Relaxed structures: Sc6IrTe2

In Sc6IrTe2, a fraction x of the Te atoms was replaced by Se. Every composition used one cell of 18 atoms with 4 of these sites, and the atoms and the lattice relaxed.

Sc6IrTe2 (P-62m), relaxed in r2SCAN (VASP):
{"group": "P-62m", "cell": {"a": 7.758, "c": 3.838}, "sites": [["Ir", "1a", 0, 0, 0], ["Sc", "3f", 0, 0.6134, 0], ["Sc", "3g", 0, 0.2409, 0.5], ["Te", "2d", "1/3", "2/3", 0.5]]}

Sc6IrTe2 (P-62m), relaxed in PBEsol (ABINIT):
{"group": "P-62m", "cell": {"a": 7.684, "c": 3.768}, "sites": [["Ir", "1a", 0, 0, 0], ["Sc", "3f", 0, 0.611, 0], ["Sc", "3g", 0, 0.2428, 0.5], ["Te", "2d", "1/3", "2/3", 0.5]]}

Sc6IrTe2 (P-62m), relaxed in BEEF-vdW (VASP):
{"group": "P-62m", "cell": {"a": 7.789, "c": 3.826}, "sites": [["Ir", "1a", 0, 0, 0], ["Sc", "3f", 0, 0.6129, 0], ["Sc", "3g", 0, 0.2423, 0.5], ["Te", "2d", "1/3", "2/3", 0.5]]}

Sc12Ir2Te3Se (P-6), relaxed in PBEsol (ABINIT):
{"group": "P-6", "cell": {"a": 7.618, "c": 7.492}, "sites": [["Ir", "2g", 0, 0, 0.2466], ["Sc", "3j", 0.251, 0.0056, 0], ["Sc", "3k", 0.0014, 0.243, 0.5], ["Sc", "6l", 0.3952, 0.3891, 0.2453], ["Se", "1e", "2/3", "1/3", 0], ["Te", "1c", "1/3", "2/3", 0], ["Te", "1d", "1/3", "2/3", 0.5], ["Te", "1f", "2/3", "1/3", 0.5]]}

Sc12Ir2Te3Se (P-6), relaxed in BEEF-vdW (VASP):
{"group": "P-6", "cell": {"a": 7.726, "c": 7.608}, "sites": [["Ir", "2g", 0, 0, 0.2473], ["Sc", "3j", 0.2494, 0.0048, 0], ["Sc", "3k", 0.0012, 0.2427, 0.5], ["Sc", "6l", 0.393, 0.3875, 0.2456], ["Se", "1e", "2/3", "1/3", 0], ["Te", "1c", "1/3", "2/3", 0], ["Te", "1d", "1/3", "2/3", 0.5], ["Te", "1f", "2/3", "1/3", 0.5]]}

Sc6IrTeSe (P-62c), relaxed in PBEsol (ABINIT):
{"group": "P-62c", "cell": {"a": 7.547, "c": 7.461}, "sites": [["Ir", "2a", 0, 0, 0], ["Sc", "6g", 0, 0.6056, 0], ["Sc", "6h", 0.0079, 0.2517, 0.75], ["Se", "2d", "1/3", "2/3", 0.75], ["Te", "2c", "1/3", "2/3", 0.25]]}

Sc6IrTeSe (P-62c), relaxed in BEEF-vdW (VASP):
{"group": "P-62c", "cell": {"a": 7.658, "c": 7.579}, "sites": [["Ir", "2a", 0, 0, 0], ["Sc", "6g", 0, 0.6076, 0], ["Sc", "6h", 0.007, 0.2505, 0.75], ["Se", "2d", "1/3", "2/3", 0.75], ["Te", "2c", "1/3", "2/3", 0.25]]}

Sc12Ir2TeSe3 (P-6), relaxed in PBEsol (ABINIT):
{"group": "P-6", "cell": {"a": 7.473, "c": 7.415}, "sites": [["Ir", "2i", "2/3", "1/3", 0.2467], ["Sc", "3j", 0.4124, 0.0812, 0], ["Sc", "3k", 0.4229, 0.0825, 0.5], ["Sc", "6l", 0.0678, 0.7274, 0.2451], ["Se", "1a", 0, 0, 0], ["Se", "1c", "1/3", "2/3", 0], ["Se", "1d", "1/3", "2/3", 0.5], ["Te", "1b", 0, 0, 0.5]]}

Sc12Ir2TeSe3 (P-6), relaxed in BEEF-vdW (VASP):
{"group": "P-6", "cell": {"a": 7.588, "c": 7.533}, "sites": [["Ir", "2i", "2/3", "1/3", 0.2472], ["Sc", "3j", 0.4136, 0.0823, 0], ["Sc", "3k", 0.4229, 0.0835, 0.5], ["Sc", "6l", 0.0653, 0.7254, 0.2455], ["Se", "1a", 0, 0, 0], ["Se", "1c", "1/3", "2/3", 0], ["Se", "1d", "1/3", "2/3", 0.5], ["Te", "1b", 0, 0, 0.5]]}

Sc6IrSe2 (P-62m), relaxed in r2SCAN (VASP):
{"group": "P-62m", "cell": {"a": 7.469, "c": 3.758}, "sites": [["Ir", "1a", 0, 0, 0], ["Sc", "3f", 0, 0.6032, 0], ["Sc", "3g", 0, 0.2512, 0.5], ["Se", "2d", "1/3", "2/3", 0.5]]}

Sc6IrSe2 (P-62m), relaxed in PBEsol (ABINIT):
{"group": "P-62m", "cell": {"a": 7.395, "c": 3.691}, "sites": [["Ir", "1a", 0, 0, 0], ["Sc", "3f", 0, 0.6002, 0], ["Sc", "3g", 0, 0.2529, 0.5], ["Se", "2d", "1/3", "2/3", 0.5]]}

Sc6IrSe2 (P-62m), relaxed in BEEF-vdW (VASP):
{"group": "P-62m", "cell": {"a": 7.512, "c": 3.751}, "sites": [["Ir", "1a", 0, 0, 0], ["Sc", "3f", 0, 0.6025, 0], ["Sc", "3g", 0, 0.252, 0.5], ["Se", "2d", "1/3", "2/3", 0.5]]}
